Relaxed structures: Cmcm CsCuO(100) on Fm-3m BaTe(100)

1 cell of CsCuO(100) on 2 of BaTe(100), with [001] along [011]; the film is strained by +1.0% and −2.8% in the plane and +0.8% along its normal. The learned potential PET-MAD placed the film on the substrate, for up to three pairs of terminations. DFT then relaxed up to 6 Å on each side of the interface, with the rest of the substrate held and the rest of the film rigid, and the same atoms of each slab alone.

The interface (12 Ba, 16 Cs, 16 Cu, 16 O and 12 Te atoms), relaxed in r2SCAN+rVV10:
72
Lattice="4.9642 0 0 0 9.9285 0 0 0 56" pbc="T T F"
Te 0.005 0.005 6.867
Ba 2.488 2.485 6.946
Te 0.005 4.969 6.867
Ba 2.488 7.449 6.946
Ba 0.006 0.006 10.348
Ba 0.006 4.97 10.348
Te 2.486 2.489 10.368
Te 2.486 7.453 10.368
Te 0 0 13.87
Ba 2.482 2.482 13.87
Te 0 4.964 13.87
Ba 2.482 7.446 13.87
Ba 0 0 17.38
Te 2.482 2.482 17.38
Ba 0 4.964 17.38
Te 2.482 7.446 17.38
Te 4.957 4.938 20.8
Ba 2.475 7.476 20.895
Te 4.957 9.927 20.911
Ba 2.475 2.428 20.953
Ba 4.952 4.954 24.115
Te 2.469 7.313 24.391
Te 2.469 2.584 24.64
Ba 4.952 9.825 24.607
O 4.927 9.856 27.027
Cs 4.944 2.535 27.901
Cs 2.473 5.89 28.071
Cu 1.208 9.121 28.102
Cu 3.678 9.133 28.105
O 2.444 8.416 29.215
O 4.862 2.705 30.91
Cu 1.135 4.03 30.949
Cu 3.623 4.026 30.949
O 2.381 5.335 30.977
Cs 4.896 7.351 30.991
Cs 2.379 0.817 31.052
O 2.397 0.411 33.997
Cs 4.882 2.255 33.998
Cs 2.398 5.869 33.994
O 4.876 7.712 33.994
Cu 1.158 9.022 33.995
Cu 3.641 9.031 33.996
Cs 2.398 0.905 37.02
O 4.876 2.748 37.02
Cu 1.158 4.057 37.021
Cu 3.641 4.067 37.023
O 2.397 5.375 37.023
Cs 4.882 7.219 37.024
O 2.397 0.411 40.05
Cs 4.882 2.255 40.05
Cs 2.398 5.869 40.046
O 4.876 7.712 40.046
Cu 1.158 9.022 40.047
Cu 3.641 9.031 40.049
Cs 2.398 0.905 43.072
O 4.876 2.748 43.072
Cu 1.158 4.057 43.073
Cu 3.641 4.067 43.075
O 2.397 5.375 43.076
Cs 4.882 7.219 43.076
Cs 4.891 2.292 46.063
Cs 2.401 5.841 46.062
O 2.396 0.427 46.182
O 4.877 7.704 46.179
Cu 1.156 9.027 46.17
Cu 3.639 9.033 46.171
O 4.868 2.738 49.009
Cu 1.148 4.065 49.025
Cu 3.63 4.071 49.024
O 2.387 5.398 49.01
Cs 2.401 1.003 49.129
Cs 4.886 7.133 49.126

The strained slab of Cmcm CsCuO(100) alone (16 Cs, 16 Cu and 16 O atoms), relaxed in r2SCAN+rVV10:
48
Lattice="4.9642 0 0 0 9.9285 0 0 0 34.56" pbc="T T F"
Cs 4.871 2.147 6.698
Cs 2.388 5.955 6.695
O 2.384 0.417 6.818
O 4.866 7.684 6.816
Cu 1.143 9.015 6.807
Cu 3.625 9.015 6.806
O 4.868 2.728 9.65
O 2.386 5.37 9.646
Cs 2.388 0.838 9.744
Cu 1.144 4.05 9.651
Cu 3.626 4.048 9.651
Cs 4.87 7.26 9.742
O 2.386 0.396 12.741
Cs 4.872 2.24 12.741
Cs 2.388 5.854 12.737
O 4.866 7.697 12.738
Cu 1.147 9.007 12.738
Cu 3.631 9.017 12.74
Cs 2.388 0.89 15.763
O 4.866 2.733 15.764
Cu 1.147 4.043 15.764
Cu 3.631 4.052 15.766
O 2.386 5.361 15.767
Cs 4.872 7.204 15.767
O 2.386 0.396 18.793
Cs 4.872 2.24 18.794
Cs 2.388 5.854 18.79
O 4.866 7.697 18.79
Cu 1.147 9.007 18.791
Cu 3.631 9.017 18.792
Cs 2.388 0.89 21.816
O 4.866 2.733 21.816
Cu 1.147 4.043 21.817
Cu 3.631 4.052 21.819
O 2.386 5.361 21.819
Cs 4.872 7.204 21.82
Cs 4.881 2.278 24.807
Cs 2.39 5.826 24.806
O 2.385 0.412 24.926
O 4.866 7.689 24.922
Cu 1.146 9.012 24.914
Cu 3.628 9.018 24.914
O 4.858 2.723 27.752
Cu 1.137 4.05 27.769
Cu 3.62 4.056 27.767
O 2.377 5.383 27.754
Cs 2.391 0.988 27.872
Cs 4.876 7.118 27.87
